Relaxed structures from a DFT study of interstitial H in amorphous Ga-Zn oxide (Ga:Zn = 2:1)

They can include metastable forms and reference structures, such as a clean host or a free molecule. Learned potentials proposed many of the starting structures, and made any amorphous part.

A periodic cell (Ga48HO96Zn24, charge +1), relaxed in HSE06:
169
Lattice="12.7984 0 0 0 12.7984 0 0 0 12.7984" pbc="T T T"
O 0.385 0.333 0.025
Ga 12.495 4.816 0.205
O 7.691 9.281 0.204
O 9.233 4.033 0.363
O 6.482 4.141 0.368
O 10.369 1.435 0.468
O 5.286 11.091 0.811
Zn 12.613 8.132 0.88
Ga 9.786 12.518 0.879
Ga 3.605 1.429 0.98
O 9.12 6.522 1.006
O 5.483 1.432 1.087
Zn 3.012 4.656 1.096
Ga 4.639 7.463 1.085
Zn 7.294 5.755 1.194
O 7.928 12.706 1.249
Zn 9.135 8.498 1.324
O 12.212 6.258 1.476
Ga 6.525 9.933 1.494
Ga 9.79 2.793 1.611
O 11.476 3.864 1.589
O 2.74 2.861 1.73
O 10.998 9.063 1.719
Ga 6.162 3 1.83
O 2.846 0.068 1.912
Zn 0.955 12.617 1.884
O 3.912 6.089 2.052
Zn 10.465 5.661 2.19
O 7.892 2.667 2.301
O 1.143 7.963 2.349
O 5.644 8.481 2.273
Zn 4.094 11.549 2.318
H 12.065 3.805 2.372
O 10.789 12.208 2.395
O 0.274 1.481 2.585
O 0.578 10.81 2.58
Ga 11.548 10.593 2.676
O 7.553 10.538 2.902
Ga 1.454 2.741 2.98
O 6.733 5.83 3.02
Ga 7.203 12.337 2.965
O 5.008 3.679 3.09
Ga 0.537 6.363 3.108
O 3.483 9.879 3.077
Ga 1.706 9.468 3.192
O 0.651 4.407 3.29
O 10.185 2.332 3.387
O 8.724 8.127 3.374
O 5.429 12.418 3.473
Ga 4.965 5.644 3.573
Zn 10.636 8.2 3.639
Zn 11.571 1.034 3.664
O 9.57 5.354 3.916
Ga 8.469 2.3 4.032
Ga 8.084 6.477 4.039
Ga 4.784 8.926 3.961
O 11.81 6.819 4.144
O 8.076 0.487 4.217
O 11.139 9.884 4.327
O 4.562 7.246 4.62
Zn 7.703 9.375 4.636
O 2.32 2.923 4.687
Ga 4.208 3.165 4.704
O 1.56 6.245 4.741
O 1.804 9.187 5.019
O 5.838 9.825 5.134
O 2.795 12.426 5.052
Ga 4.607 12.739 5.056
Ga 10.905 5.611 5.196
O 12.693 1.151 5.317
O 7.721 3.28 5.311
Ga 1.118 4.5 5.271
O 4.475 4.876 5.298
O 5.091 1.755 5.445
O 7.535 7.166 5.612
Zn 1.774 1.13 5.728
O 12.074 4.353 5.789
Zn 8.552 12.357 5.803
Ga 1.49 7.665 5.921
Zn 2.034 10.89 5.921
O 10.483 12.151 5.886
Ga 11.208 10.473 6.03
Ga 4.296 6.458 6.3
Ga 6.784 2.269 6.44
O 7.991 10.558 6.433
Ga 11.638 0.543 6.636
O 10.182 6.567 6.628
O 0.124 10.641 6.599
O 5.109 12.2 6.728
Ga 6.07 10.635 6.887
O 7.798 0.845 7.054
O 1.723 4.515 7.061
Ga 8.346 6.559 7.091
O 2.814 7.144 7.122
O 0.178 7.414 7.213
O 10.579 1.85 7.348
O 10.388 9.445 7.309
O 2.694 1.675 7.375
Zn 11.581 3.479 7.405
Ga 11.246 7.828 7.555
Zn 4.525 1.113 7.703
O 5.494 6.39 7.708
O 5.003 9.294 7.813
O 5.785 2.836 7.854
O 8.026 4.992 7.946
O 2.386 10.843 7.903
O 12.742 0.044 8.023
Ga 2.016 3.13 8.196
Zn 1.432 6.136 8.177
Ga 9.159 1.116 8.279
Ga 8.691 10.709 8.272
Ga 0.602 11.124 8.299
O 7.931 7.843 8.424
Zn 6.079 4.692 8.461
Ga 6.041 7.937 8.558
O 6.855 11.105 8.63
O 0.214 2.872 8.835
O 9.677 12.213 8.783
Ga 3.611 9.97 8.895
O 10.857 4.397 8.98
Ga 9.057 4.164 9.195
O 8.476 2.432 9.309
O 10.942 7.52 9.338
Ga 0.141 1.12 9.467
O 5.13 0.828 9.591
Zn 6.513 2.258 9.787
O 2.803 3.408 9.816
Ga 9.273 8.127 9.769
O 0.794 5.518 9.947
O 9.063 9.92 9.948
O 12.77 10.637 9.933
Ga 5.845 11.925 9.927
O 2.593 8.789 9.991
O 1.736 0.581 10.115
Ga 12.241 4.176 10.157
O 6.098 4.168 10.345
O 5.644 8.083 10.332
O 4.398 10.868 10.293
Zn 3.481 1.685 10.425
Zn 10.808 11.768 10.425
O 11.524 0.822 10.567
Zn 12.326 7.047 10.646
O 3.76 6.014 10.808
O 8.628 4.721 10.881
Ga 3.879 7.799 10.929
Ga 1.163 9.675 11.006
Ga 2.443 4.717 11.119
O 8.817 7.353 11.327
O 6.831 11.945 11.472
Zn 8.314 10.683 11.636
O 7.285 1.822 11.67
Ga 5.218 4.945 11.734
O 11.386 5.622 11.672
Zn 6.99 7.855 11.726
O 12.425 3.24 11.76
O 0.241 8.353 11.827
Ga 1.814 12.648 11.793
Ga 7.86 3.475 12.019
O 3.405 0.762 12.103
Ga 9.578 5.777 12.081
O 2.093 10.859 12.054
Ga 11.905 1.512 12.239
Zn 4.048 10.52 12.226
O 9.979 11.484 12.198
O 3.818 3.91 12.277
O 3.86 8.519 12.618
O 1.475 5.095 12.688
O 5.894 6.566 12.742
Ga 6.692 0.471 12.753

A periodic cell (Ga48HO96Zn24, charge +1), relaxed in r2SCAN:
169
Lattice="12.7984 0 0 0 12.7984 0 0 0 12.7984" pbc="T T T"
Ga 12.477 4.714 0.105
O 7.703 9.271 0.123
O 0.504 0.74 0.177
O 10.276 1.436 0.291
O 6.631 4.191 0.403
O 5.307 11.086 0.688
Ga 9.772 12.477 0.722
O 9.618 4.092 0.832
Zn 12.537 7.916 0.845
O 9.01 6.627 0.897
Ga 3.544 1.404 0.988
Ga 4.565 7.503 1.034
O 5.42 1.433 1.078
O 12.19 3.138 1.196
Zn 3.042 4.604 1.177
Zn 7.201 5.918 1.184
O 7.916 12.596 1.173
Zn 9.117 8.574 1.358
Ga 6.538 9.933 1.411
Ga 10.422 2.668 1.649
O 12.066 5.943 1.593
O 2.527 2.789 1.671
O 11.026 8.974 1.711
Ga 6.117 3.01 1.807
O 2.884 0.01 1.963
O 3.868 6.133 2.03
Zn 10.197 5.556 2.093
O 10.884 12.166 2.113
O 7.826 2.547 2.173
Ga 0.838 2.665 2.24
O 5.647 8.485 2.205
Zn 4.144 11.448 2.194
O 1.046 7.763 2.32
H 12.25 0.647 2.537
Ga 11.56 10.593 2.614
O 7.6 10.508 2.817
O 0.61 10.715 2.852
Ga 7.246 12.322 2.913
O 4.869 3.716 2.954
O 6.71 5.818 3.009
O 3.446 9.81 2.994
O 0.163 1.104 3.053
Ga 0.395 6.163 3.144
Ga 1.693 9.243 3.158
Zn 1.503 12.421 3.167
O 10.3 2.478 3.444
O 8.697 8.101 3.411
O 5.451 12.283 3.423
O 0.449 4.071 3.469
Ga 4.936 5.67 3.537
Zn 10.638 8.157 3.622
Ga 8.479 2.329 3.862
O 9.565 5.392 3.914
Ga 4.792 8.922 3.909
O 8.159 0.5 4.114
Ga 8.033 6.452 4.081
O 10.923 9.932 4.238
O 11.865 6.887 4.284
Zn 11.892 2.627 4.46
Ga 4.219 3.163 4.638
O 1.577 6.059 4.647
O 4.528 7.258 4.584
Zn 7.751 9.471 4.559
O 2.434 2.861 4.819
O 2.667 12.407 4.918
O 1.867 9.038 4.987
Ga 4.582 12.738 4.953
O 5.859 9.816 5.074
O 5.164 1.719 5.249
O 7.79 3.301 5.197
Ga 1.286 4.302 5.25
Ga 10.87 5.654 5.222
O 4.561 4.87 5.255
O 11.953 4.268 5.738
O 7.399 6.961 5.668
Zn 8.628 12.412 5.725
O 0.029 1.602 5.77
Ga 1.464 7.503 5.836
O 10.552 12.194 5.833
Zn 1.915 1.221 5.85
Ga 11.186 10.479 5.938
Zn 2.023 10.764 5.87
Ga 6.803 2.3 6.302
Ga 4.346 6.441 6.267
O 7.993 10.607 6.33
O 0.118 10.591 6.496
O 10.134 6.584 6.642
Ga 11.639 0.563 6.676
O 4.997 12.192 6.651
Ga 6.043 10.658 6.811
O 7.738 0.834 6.963
O 1.681 4.467 7.083
Ga 8.309 6.487 7.132
O 2.805 7.061 7.052
O 0.16 7.352 7.153
O 10.477 1.837 7.305
O 10.385 9.475 7.263
Zn 11.499 3.437 7.397
O 2.79 1.594 7.538
Ga 11.247 7.847 7.515
Zn 4.678 1.168 7.701
O 5.751 2.877 7.665
O 5.465 6.374 7.727
O 4.971 9.303 7.74
O 2.355 10.803 7.823
O 12.702 12.748 8.042
O 8.027 5.011 8.147
Ga 9.059 1.107 8.235
Ga 2.048 3.098 8.22
Zn 1.47 6.136 8.167
Ga 8.679 10.703 8.175
Ga 0.561 11.024 8.24
O 7.893 7.912 8.318
Zn 6.045 4.641 8.415
Ga 6.011 7.953 8.509
O 6.829 11.133 8.537
O 0.212 2.797 8.748
O 9.645 12.215 8.705
Ga 3.593 9.973 8.849
O 10.795 4.41 8.947
O 8.419 2.38 9.34
O 10.932 7.55 9.302
Ga 9.023 4.108 9.387
Ga 0.176 1.055 9.462
O 5.22 0.911 9.622
Ga 9.239 8.148 9.653
O 2.757 3.329 9.899
Ga 12.31 4.175 9.931
O 0.765 5.567 9.876
O 9.017 9.929 9.866
O 12.721 10.53 9.871
Ga 5.847 11.952 9.864
O 2.567 8.803 9.96
Zn 6.583 2.304 10.084
O 1.723 0.487 10.184
O 4.359 10.938 10.218
O 6.09 4.188 10.286
O 5.583 8.133 10.281
Zn 10.789 11.759 10.324
Zn 3.45 1.534 10.392
O 11.558 0.768 10.564
Zn 12.339 7.063 10.583
O 3.765 5.978 10.807
Ga 3.83 7.771 10.89
Ga 1.128 9.669 11.013
O 8.651 7.248 11.096
O 8.833 4.458 11.201
Ga 2.525 4.645 11.2
O 6.838 12 11.398
O 12.331 3.332 11.517
Zn 8.268 10.69 11.538
Zn 6.924 7.894 11.661
Ga 5.324 4.914 11.75
O 11.39 5.838 11.797
O 0.258 8.306 11.844
O 7.418 1.87 11.881
Ga 9.584 5.943 12.012
Ga 1.727 12.689 11.958
O 3.433 0.664 12.129
Zn 3.984 10.571 12.134
O 2.015 10.872 12.08
O 9.956 11.428 12.057
Ga 11.939 1.616 12.177
O 3.923 3.906 12.378
Ga 8.222 3.33 12.577
O 3.803 8.559 12.562
O 1.486 5.042 12.703
O 5.84 6.599 12.7
Ga 6.653 0.452 12.767

A periodic cell (Ga48HO96Zn24, charge +1), relaxed in HSE06:
169
Lattice="12.7984 0 0 0 12.7984 0 0 0 12.7984" pbc="T T T"
Ga 6.701 0.509 0.006
Ga 12.495 4.741 0.091
O 0.519 0.721 0.204
O 7.698 9.258 0.151
O 10.295 1.431 0.337
O 6.637 4.189 0.393
O 5.293 11.007 0.73
O 9.618 4.085 0.822
O 9.016 6.627 0.847
Zn 12.583 7.921 0.844
Ga 9.761 12.498 0.787
Ga 3.546 1.397 0.998
Ga 4.585 7.482 1.031
O 5.427 1.458 1.058
O 12.181 3.131 1.176
Zn 3.057 4.592 1.158
Zn 7.214 5.911 1.172
O 7.907 12.586 1.222
Zn 9.151 8.567 1.352
Ga 6.542 9.894 1.456
O 12.079 5.953 1.562
Ga 10.4 2.681 1.67
O 2.525 2.784 1.665
O 11.061 8.982 1.684
Ga 6.133 3.018 1.805
O 2.926 0.026 2.011
Zn 10.214 5.571 2.042
O 3.888 6.119 2.019
O 10.917 12.16 2.12
O 7.829 2.541 2.183
Ga 0.837 2.702 2.237
O 5.648 8.446 2.225
Zn 4.147 11.429 2.217
O 1.061 7.754 2.342
H 12.256 0.672 2.535
Ga 11.609 10.586 2.584
O 0.653 10.713 2.808
O 4.865 3.72 2.927
O 7.584 10.46 2.875
O 6.732 5.807 3.005
O 3.453 9.79 3.027
Ga 7.245 12.27 2.953
O 0.16 1.136 3.051
Ga 0.411 6.146 3.133
Ga 1.7 9.236 3.175
Zn 1.5 12.434 3.155
O 0.482 4.126 3.416
O 8.753 8.077 3.358
O 5.459 12.265 3.438
O 10.296 2.457 3.455
Ga 4.953 5.66 3.519
Zn 10.688 8.171 3.626
Ga 8.473 2.299 3.864
O 9.577 5.349 3.865
Ga 4.796 8.902 3.918
Ga 8.082 6.44 4.033
O 8.18 0.468 4.115
O 11.023 9.935 4.212
O 11.855 6.828 4.259
Zn 11.873 2.472 4.497
Ga 4.164 3.17 4.588
O 1.589 6.049 4.65
O 4.559 7.234 4.582
Zn 7.717 9.326 4.629
O 2.389 2.855 4.81
O 2.664 12.413 4.899
Ga 4.556 12.76 4.926
O 1.838 9.035 5.005
O 5.849 9.788 5.099
O 5.129 1.739 5.178
O 7.766 3.299 5.164
Ga 1.251 4.303 5.239
O 4.563 4.851 5.226
Ga 10.884 5.567 5.17
O 7.545 7.112 5.604
O 11.981 4.18 5.689
Zn 8.603 12.382 5.739
O 0.012 1.458 5.796
Ga 1.511 7.476 5.837
Zn 1.913 1.206 5.856
Ga 11.235 10.423 5.936
Zn 2.044 10.771 5.871
O 10.495 12.103 5.95
Ga 6.723 2.321 6.23
Ga 4.361 6.408 6.249
O 7.921 10.63 6.46
O 0.148 10.751 6.474
O 10.181 6.421 6.645
O 4.967 12.227 6.62
Ga 11.619 0.468 6.742
Ga 5.974 10.683 6.815
O 7.686 0.879 6.899
O 2.848 7.033 7.049
O 1.671 4.44 7.075
Ga 8.35 6.512 7.098
O 0.215 7.272 7.138
O 10.472 9.284 7.111
O 10.469 1.829 7.239
Zn 11.519 3.41 7.396
O 2.77 1.581 7.546
Ga 11.298 7.721 7.47
O 5.702 2.889 7.61
Zn 4.66 1.171 7.726
O 5.529 6.372 7.664
O 4.993 9.308 7.767
O 2.401 10.809 7.813
Ga 8.984 1.243 8.137
O 8.033 5.034 8.1
Ga 2.03 3.082 8.22
Zn 1.505 6.102 8.164
O 12.573 12.69 8.19
O 7.914 7.901 8.296
Ga 8.437 10.905 8.291
Ga 0.603 11.016 8.251
Zn 6.068 4.627 8.392
Ga 6.04 7.939 8.486
O 6.648 11.28 8.582
O 0.202 2.782 8.754
O 9.457 12.369 8.768
O 10.809 4.384 8.944
Ga 3.605 9.97 8.866
O 8.39 2.459 9.31
O 10.936 7.548 9.271
Ga 9.023 4.172 9.366
Ga 0.149 1.062 9.516
Ga 9.276 8.243 9.574
O 5.169 0.984 9.669
O 8.883 9.99 9.841
O 0.071 10.337 9.807
O 2.727 3.348 9.895
Ga 12.319 4.182 9.938
O 0.782 5.56 9.877
O 2.643 8.759 9.956
Ga 5.73 12.03 9.969
Zn 6.584 2.327 10.117
O 1.693 0.495 10.223
O 6.105 4.208 10.275
O 5.631 8.104 10.26
O 4.306 10.939 10.268
Zn 10.442 12.144 10.418
Zn 3.399 1.582 10.451
O 11.534 0.895 10.639
Zn 12.346 7.093 10.564
O 3.79 5.962 10.794
Ga 3.893 7.748 10.881
Ga 1.207 9.608 11.013
O 8.726 7.359 11.059
O 8.825 4.536 11.177
Ga 2.514 4.668 11.188
O 12.395 3.356 11.527
O 6.787 12.044 11.453
Zn 6.969 7.873 11.644
Zn 8.186 10.677 11.593
Ga 5.315 4.918 11.73
O 11.401 5.832 11.757
O 7.485 1.889 11.883
Ga 9.608 6.02 11.949
O 0.333 8.254 11.853
Ga 1.722 12.653 11.977
O 2.011 10.844 12.118
O 9.85 11.483 12.09
O 3.411 0.656 12.151
Zn 3.969 10.524 12.181
Ga 11.98 1.679 12.27
O 3.924 3.903 12.35
Ga 8.237 3.389 12.542
O 3.82 8.515 12.556
O 1.505 5.057 12.705
O 5.86 6.594 12.683

A periodic cell (Ga48HO96Zn24, charge -1), relaxed in r2SCAN:
169
Lattice="12.7984 0 0 0 12.7984 0 0 0 12.7984" pbc="T T T"
Ga 8.239 3.437 0.028
O 0.512 0.379 0.078
Ga 6.649 0.613 0.102
Ga 12.566 4.676 0.118
O 7.683 9.385 0.094
O 10.425 1.385 0.412
O 6.6 4.309 0.496
Zn 9.424 8.646 0.52
Zn 12.621 7.881 0.794
O 5.358 11.053 0.802
O 9.753 4.06 0.935
O 9.082 6.65 0.893
Ga 9.746 12.509 0.862
Ga 3.502 1.456 0.99
Ga 4.653 7.537 1.026
O 5.372 1.547 1.136
Zn 3.04 4.637 1.141
O 12.373 3.129 1.212
Zn 7.244 6.067 1.256
O 7.892 12.66 1.268
O 12.087 6.005 1.474
Ga 6.631 9.925 1.511
O 2.49 2.845 1.635
O 10.99 8.937 1.568
Ga 10.662 2.675 1.729
O 2.875 0.006 1.876
Ga 6.043 3.129 1.889
Zn 0.999 12.511 1.918
O 3.917 6.172 1.991
Zn 10.262 5.619 2.123
O 7.765 2.641 2.161
O 1.085 7.806 2.284
O 5.715 8.475 2.251
Zn 4.113 11.487 2.256
O 0.582 10.666 2.415
O 10.751 12.108 2.353
Ga 11.547 10.489 2.518
Ga 0.923 2.784 2.574
O 0.3 1.144 2.945
O 3.465 9.777 2.917
O 7.633 10.529 2.937
O 4.761 3.801 2.991
Ga 7.219 12.325 2.996
O 6.707 5.814 3.056
Ga 0.422 6.26 3.124
Ga 1.685 9.334 3.083
O 10.311 2.237 3.443
O 0.535 4.385 3.388
O 5.434 12.337 3.438
Ga 4.915 5.714 3.561
Zn 10.446 8.153 3.578
Ga 8.496 2.35 3.817
O 9.533 5.265 3.888
O 8.599 8.019 3.88
Ga 4.783 8.949 3.906
Zn 11.526 0.769 3.954
O 11.731 6.843 4.122
O 8.131 0.528 4.173
O 11.185 9.812 4.183
Ga 7.994 6.29 4.273
O 4.572 7.299 4.623
O 2.26 2.943 4.713
Ga 4.066 3.244 4.674
O 1.545 6.212 4.705
Zn 7.668 9.477 4.681
Ga 4.522 0.072 4.925
O 1.818 9.171 4.921
O 2.724 12.472 4.896
O 7.788 3.337 5.134
Ga 10.896 5.543 5.132
O 5.791 9.881 5.105
O 5.133 1.842 5.161
Ga 1.13 4.428 5.256
O 4.493 4.924 5.287
Zn 1.739 1.203 5.608
O 12.627 1.251 5.561
O 10.532 12.142 5.743
O 12.068 4.342 5.83
Zn 2.053 10.916 5.776
Zn 8.591 12.438 5.803
O 7.274 6.502 5.887
Ga 1.548 7.642 5.853
Ga 11.257 10.408 5.896
Ga 6.763 2.379 6.244
Ga 4.412 6.482 6.329
O 0.166 10.728 6.468
O 7.868 10.688 6.514
O 10.183 6.421 6.616
O 4.975 12.357 6.615
Ga 11.597 0.453 6.784
Ga 5.923 10.803 6.82
O 7.774 0.97 6.961
O 1.768 4.529 7.051
O 2.88 7.193 7.07
O 10.475 9.318 7.106
O 0.244 7.406 7.162
O 2.714 1.643 7.342
Ga 8.422 6.375 7.261
Zn 11.464 3.419 7.359
Ga 11.278 7.722 7.444
O 10.515 1.771 7.456
O 5.694 2.955 7.588
Zn 4.595 1.277 7.694
O 5.128 9.361 7.812
O 2.472 10.766 7.753
O 5.426 6.418 7.868
Ga 2.02 3.103 8.139
Zn 1.525 6.162 8.121
Ga 0.693 11.021 8.216
O 12.632 12.675 8.162
Ga 9.015 1.161 8.317
O 8.056 4.898 8.251
Zn 6.059 4.653 8.442
O 8.072 7.799 8.424
Ga 8.263 10.974 8.398
Ga 6.206 7.97 8.52
O 6.547 11.607 8.537
O 0.206 2.788 8.716
O 9.507 12.241 8.841
Ga 3.672 9.969 8.852
O 10.789 4.309 9.022
O 10.953 7.476 9.245
Ga 0.134 1.071 9.492
O 8.424 2.361 9.512
Ga 9.031 4.09 9.545
O 5.122 1.138 9.664
Ga 9.518 8.583 9.716
O 2.759 3.457 9.8
O 0.819 5.552 9.848
O 2.701 8.75 9.938
O 8.165 9.884 9.892
O 0.241 10.527 9.88
Ga 12.332 4.165 9.976
Ga 5.631 12.183 9.99
O 1.764 0.61 10.126
H 10.61 9.932 10.085
Zn 6.601 2.356 10.254
O 6.109 4.223 10.326
O 5.703 8.156 10.278
O 4.291 10.984 10.284
Zn 10.822 11.628 10.418
Zn 3.435 1.8 10.489
Zn 12.373 7.054 10.514
O 11.575 0.657 10.644
O 3.857 6.003 10.835
Ga 3.984 7.782 10.878
Ga 1.308 9.588 11.02
Ga 2.532 4.74 11.134
O 8.762 4.593 11.328
O 9.078 7.669 11.328
O 12.507 3.207 11.515
O 6.692 12.227 11.481
Zn 7.098 7.994 11.566
Zn 8.111 10.912 11.562
O 11.47 5.675 11.657
Ga 5.361 4.964 11.792
O 0.321 8.265 11.795
Ga 1.866 12.606 11.778
O 7.484 1.995 12.034
Ga 9.7 6.016 11.992
O 3.454 0.75 12.098
O 2.133 10.823 12.118
Ga 12.032 1.531 12.238
Zn 4.094 10.537 12.231
O 9.852 11.41 12.212
O 3.928 3.919 12.328
O 3.854 8.555 12.553
O 1.532 5.142 12.65
O 5.965 6.704 12.668

A periodic cell (Ga48HO96Zn24, charge -1), relaxed in HSE06:
169
Lattice="12.7984 0 0 0 12.7984 0 0 0 12.7984" pbc="T T T"
O 0.502 0.388 0.08
Ga 6.662 0.634 0.1
Ga 12.558 4.681 0.114
O 7.673 9.377 0.103
O 10.421 1.379 0.399
O 6.607 4.304 0.495
Zn 9.419 8.639 0.519
Zn 12.626 7.884 0.799
O 5.335 11.026 0.81
O 9.726 4.051 0.932
O 9.079 6.645 0.885
Ga 9.74 12.505 0.85
Ga 3.501 1.449 0.99
Ga 4.65 7.525 1.028
O 5.369 1.555 1.117
Zn 3.036 4.636 1.145
O 12.349 3.143 1.217
Zn 7.243 6.057 1.259
O 7.888 12.66 1.265
O 12.091 6.003 1.477
Ga 6.613 9.916 1.51
O 2.5 2.839 1.642
O 10.989 8.943 1.56
Ga 10.636 2.668 1.709
Ga 6.046 3.125 1.884
Zn 0.994 12.515 1.922
O 2.872 12.791 1.855
O 3.921 6.167 1.998
Zn 10.264 5.611 2.111
O 7.749 2.616 2.174
O 1.088 7.806 2.292
O 5.697 8.471 2.251
Zn 4.113 11.488 2.271
O 10.759 12.099 2.315
O 0.583 10.663 2.413
Ga 0.914 2.797 2.54
Ga 11.55 10.49 2.504
O 3.46 9.781 2.944
O 7.607 10.529 2.932
O 0.324 1.16 2.954
O 4.78 3.801 2.999
Ga 7.216 12.324 2.99
O 6.713 5.831 3.061
Ga 0.421 6.263 3.126
Ga 1.681 9.334 3.09
O 10.302 2.235 3.424
O 0.581 4.393 3.373
O 5.435 12.358 3.436
Ga 4.925 5.716 3.563
Zn 10.455 8.172 3.594
Ga 8.49 2.326 3.817
O 9.54 5.282 3.885
O 8.607 8.029 3.885
Ga 4.78 8.944 3.909
Zn 11.557 0.837 3.974
O 11.727 6.839 4.114
O 8.137 0.507 4.171
O 11.194 9.832 4.174
Ga 8.006 6.303 4.269
O 4.575 7.298 4.623
O 2.281 2.958 4.746
Ga 4.08 3.252 4.677
O 1.528 6.217 4.717
Zn 7.658 9.478 4.676
Ga 4.534 0.082 4.93
O 1.805 9.171 4.925
O 2.742 12.48 4.912
O 7.81 3.312 5.142
Ga 10.9 5.547 5.13
O 5.786 9.874 5.109
O 5.136 1.851 5.177
Ga 1.135 4.43 5.253
O 4.501 4.931 5.284
Zn 1.758 1.217 5.614
O 12.64 1.246 5.585
O 12.065 4.33 5.806
Zn 2.063 10.915 5.78
O 10.536 12.131 5.77
Zn 8.6 12.432 5.809
O 7.3 6.505 5.885
Ga 1.549 7.644 5.858
Ga 11.275 10.407 5.891
Ga 6.777 2.375 6.25
Ga 4.412 6.484 6.325
O 0.175 10.744 6.467
O 7.856 10.694 6.533
O 10.197 6.415 6.62
O 4.994 12.361 6.609
Ga 11.605 0.436 6.794
Ga 5.922 10.802 6.823
O 7.788 0.971 6.962
O 1.748 4.526 7.06
O 2.881 7.185 7.064
O 10.495 9.303 7.079
O 0.249 7.413 7.166
Zn 11.474 3.41 7.348
Ga 8.437 6.387 7.261
O 2.722 1.651 7.365
Ga 11.286 7.719 7.45
O 10.529 1.759 7.458
O 5.72 2.953 7.596
Zn 4.604 1.283 7.692
O 5.136 9.368 7.824
O 2.48 10.763 7.758
O 5.437 6.425 7.851
Ga 2.018 3.109 8.147
Zn 1.516 6.16 8.118
Ga 0.701 11.01 8.214
O 12.63 12.657 8.172
Ga 9.023 1.17 8.315
O 8.071 4.921 8.261
Zn 6.077 4.664 8.44
O 8.072 7.808 8.419
Ga 8.238 10.99 8.411
Ga 6.208 7.971 8.518
O 6.528 11.615 8.55
O 0.211 2.774 8.723
Ga 3.677 9.971 8.86
O 9.482 12.25 8.851
O 10.804 4.297 9.017
O 10.945 7.482 9.245
Ga 0.136 1.059 9.488
O 8.43 2.374 9.499
Ga 9.047 4.095 9.534
O 5.116 1.139 9.67
Ga 9.509 8.586 9.712
O 2.739 3.451 9.816
O 0.804 5.547 9.845
O 2.715 8.75 9.943
O 8.159 9.89 9.891
O 0.245 10.479 9.856
Ga 12.344 4.149 9.97
Ga 5.619 12.189 10.004
O 1.752 0.588 10.134
H 10.604 9.929 10.063
Zn 6.601 2.368 10.232
O 6.112 4.234 10.328
O 5.705 8.14 10.274
O 4.293 10.981 10.29
Zn 10.772 11.648 10.415
Zn 3.413 1.775 10.47
Zn 12.365 7.046 10.517
O 11.579 0.657 10.639
O 3.853 6 10.83
Ga 3.988 7.774 10.875
Ga 1.307 9.576 11.013
Ga 2.543 4.733 11.145
O 8.772 4.603 11.312
O 9.074 7.674 11.326
O 12.482 3.209 11.519
O 6.672 12.234 11.496
Zn 7.093 7.988 11.57
Zn 8.079 10.905 11.57
O 11.46 5.684 11.673
Ga 5.361 4.97 11.789
O 0.327 8.257 11.794
Ga 1.856 12.603 11.792
O 7.488 2.002 12.019
Ga 9.696 6.027 11.986
O 3.427 0.763 12.099
O 2.118 10.82 12.107
Ga 12.022 1.528 12.226
Zn 4.076 10.519 12.233
O 9.824 11.417 12.198
O 3.935 3.94 12.336
O 1.527 5.119 12.646
O 3.856 8.534 12.551
O 5.96 6.694 12.671
Ga 8.234 3.454 12.788
